Relaxed structures: I4/mcm AgAuF4(112) on Fd-3m Ge(111)

1 cell of AgAuF4(112) on 4 of Ge(111), with [11-1] along [1-21]; the film is strained by +3.3% and +0.6% in the plane and −1.3% along its normal. The learned potential PET-MAD placed the film on the substrate, for up to three pairs of terminations. DFT then relaxed up to 6 Å on each side of the interface, with the rest of the substrate held and the rest of the film rigid, and the same atoms of each slab alone.

The interface (14 Ag, 14 Au, 56 F, 56 Ge and 4 H atoms), relaxed in r2SCAN+rVV10:
144
Lattice="0 6.9296 0 -8.0016 0 0 0 0 60.48" pbc="T T F"
H -5.991 1.156 7.095
H -1.99 1.156 7.095
H -7.991 4.621 7.095
H -3.99 4.621 7.095
Ge -5.992 1.157 8.636
Ge -1.992 1.157 8.636
Ge -7.993 4.622 8.636
Ge -3.992 4.622 8.636
Ge -7.994 2.312 9.416
Ge -3.993 2.312 9.416
Ge -5.993 5.776 9.416
Ge -1.992 5.776 9.416
Ge -7.994 2.311 11.861
Ge -3.993 2.311 11.861
Ge -5.994 5.775 11.861
Ge -1.993 5.775 11.861
Ge -7.995 0.001 12.683
Ge -3.994 0.001 12.683
Ge -5.994 3.465 12.683
Ge -1.994 3.465 12.683
Ge -4.001 0 15.132
Ge 0 0 15.132
Ge -6.001 3.465 15.132
Ge -2 3.465 15.132
Ge -6.001 1.155 15.948
Ge -2 1.155 15.948
Ge -4.001 4.62 15.948
Ge 0 4.62 15.948
Ge -6.001 1.155 18.398
Ge -2 1.155 18.398
Ge -4.001 4.62 18.398
Ge 0 4.62 18.398
Ge -4.001 2.31 19.215
Ge 0 2.31 19.215
Ge -6.001 5.775 19.215
Ge -2 5.775 19.215
Ge -4.001 2.31 21.665
Ge 0 2.31 21.665
Ge -6.001 5.775 21.665
Ge -2 5.775 21.665
Ge -4.001 0 22.482
Ge 0 0 22.482
Ge -6.001 3.465 22.482
Ge -2 3.465 22.482
Ge 0 0.03 24.934
Ge -6.01 3.462 24.931
Ge -2.001 3.461 24.936
Ge -3.977 6.926 24.939
Ge -4.007 4.599 25.747
Ge -0.007 4.648 25.725
Ge -5.975 1.142 25.755
Ge -1.995 1.16 25.817
Ge -5.869 1.172 28.208
Ge -4.021 4.557 28.193
Ge -0.015 4.656 28.171
Ge -1.999 1.195 28.308
Ge -7.896 2.33 28.861
Ge -5.992 5.768 28.937
Ge -2.053 5.759 28.935
Ge -3.952 2.328 29.212
F -0.264 0.229 30.55
F -7.586 2.818 30.549
F -2.34 5.531 30.696
F -5.876 5.651 30.713
Au -4.512 1.982 31.464
Ag -2.522 3.734 32.357
Ag -6.384 3.79 32.441
Au -0.474 0.259 32.479
F -0.232 5.248 32.549
F -0.866 2.156 32.553
F -5.466 1.604 33.278
F -4.351 4.686 33.561
F -0.626 0.352 34.408
F -1.809 3.649 34.741
F -7.033 3.639 34.76
F -4.362 6.785 35.325
Ag -6.366 1.298 35.453
Ag -2.488 1.375 35.481
Au -4.382 4.845 35.513
Au -0.417 4.756 35.558
F -4.389 2.901 35.726
F -7.032 5.898 36.32
F -1.796 5.861 36.382
F -0.404 2.009 36.733
F -4.42 5.006 37.455
F -3.066 1.218 37.781
F -5.805 1.128 37.879
F -0.251 4.223 38.386
Au -4.423 2.285 38.674
Au -0.407 2.296 38.676
Ag -2.407 5.741 38.685
Ag -6.425 5.776 38.664
F -0.565 0.37 38.962
F -3.034 3.442 39.459
F -5.78 3.36 39.561
F -4.405 6.503 39.895
F -0.419 2.571 40.617
F -7.066 5.712 40.943
F -1.805 5.622 41.041
F -4.252 1.788 41.547
Ag -6.407 3.305 41.847
Ag -2.424 3.341 41.826
Au -4.408 6.79 41.838
Au -0.422 6.779 41.836
F -4.566 4.864 42.124
F -7.035 1.007 42.621
F -1.78 0.924 42.723
F -0.404 4.068 43.057
F -4.42 0.135 43.779
F -3.066 3.276 44.105
F -5.805 3.187 44.203
F -0.251 6.282 44.71
Ag -6.425 0.905 44.988
Ag -2.407 0.87 45.009
Au -4.423 4.343 44.998
Au -0.407 4.355 45
F -0.565 2.429 45.286
F -3.034 5.501 45.783
F -5.78 5.418 45.885
F -4.405 1.632 46.219
F -0.419 4.63 46.941
F -7.066 0.841 47.267
F -1.805 0.751 47.365
F -4.408 3.871 47.87
Au -4.431 1.939 48.149
Au -0.439 1.915 48.124
Ag -6.419 5.406 48.224
Ag -2.448 5.377 48.223
F -4.444 0.004 48.462
F -1.819 3.024 48.937
F -7.058 3.061 48.881
F -0.422 6.034 49.445
F -4.457 2.276 50.068
F -5.797 5.128 50.741
F -3.081 5.134 50.758
F -0.453 1.288 51.112
Ag -6.542 2.838 51.267
Ag -2.368 2.84 51.295
Au -0.446 6.277 51.41
Au -4.445 6.399 51.364
F -0.44 4.327 51.654
F -5.818 0.695 51.956
F -3.087 0.698 51.983
F -0.473 6.524 53.289

The strained slab of I4/mcm AgAuF4(112) alone (14 Ag, 14 Au and 56 F atoms), relaxed in r2SCAN+rVV10:
84
Lattice="0 6.9296 0 -8.0016 0 0 0 0 36" pbc="T T F"
F -0.414 0.204 6.576
F -5.764 5.997 7.929
F -3.037 5.995 7.94
F -0.405 2.385 8.227
Au -4.402 0.304 8.53
Au -0.402 0.431 8.458
Ag -6.501 3.856 8.601
Ag -2.302 3.857 8.614
F -0.4 5.417 8.732
F -5.759 1.58 9.13
F -3.046 1.577 9.142
F -4.406 4.388 9.772
F -0.391 0.658 10.415
F -7.026 3.631 10.976
F -1.778 3.626 10.994
F -4.396 6.649 11.393
Ag -6.367 1.286 11.63
Ag -2.416 1.282 11.615
Au -4.403 4.712 11.695
Au -0.398 4.79 11.73
F -4.414 2.777 11.966
F -7.014 5.947 12.464
F -1.777 5.936 12.492
F -0.381 1.993 12.905
F -4.397 4.99 13.627
F -3.043 1.202 13.954
F -5.782 1.112 14.052
F -0.228 4.207 14.558
Au -4.4 2.269 14.847
Au -0.384 2.28 14.848
Ag -6.402 5.76 14.836
Ag -2.384 5.725 14.857
F -0.542 0.354 15.135
F -3.011 3.426 15.631
F -5.757 3.344 15.733
F -4.382 6.487 16.067
F -0.396 2.555 16.789
F -7.043 5.696 17.116
F -1.782 5.606 17.214
F -4.229 1.772 17.72
Ag -6.384 3.289 18.019
Ag -2.401 3.325 17.998
Au -4.385 6.774 18.011
Au -0.399 6.763 18.009
F -4.543 4.848 18.297
F -7.012 0.991 18.793
F -1.756 0.908 18.895
F -0.381 4.052 19.229
F -4.397 0.12 19.951
F -3.043 3.26 20.277
F -5.782 3.171 20.376
F -0.228 6.266 20.882
Ag -6.402 0.889 21.16
Ag -2.384 0.854 21.181
Au -4.4 4.327 21.171
Au -0.384 4.339 21.172
F -0.542 2.413 21.459
F -3.011 5.485 21.955
F -5.757 5.402 22.057
F -4.382 1.616 22.391
F -0.396 4.614 23.113
F -7.043 0.825 23.439
F -1.782 0.736 23.538
F -4.385 3.855 24.042
Au -4.408 1.923 24.322
Au -0.416 1.899 24.296
Ag -6.396 5.39 24.397
Ag -2.425 5.361 24.395
F -4.421 6.918 24.635
F -7.035 3.045 25.054
F -1.796 3.009 25.11
F -0.399 6.018 25.617
F -4.433 2.261 26.241
F -5.774 5.112 26.914
F -3.058 5.118 26.93
F -0.429 1.272 27.285
Ag -6.519 2.822 27.439
Ag -2.345 2.825 27.468
Au -4.422 6.383 27.536
Au -0.423 6.261 27.582
F -0.416 4.311 27.826
F -5.795 0.679 28.128
F -3.064 0.682 28.155
F -0.45 6.508 29.462
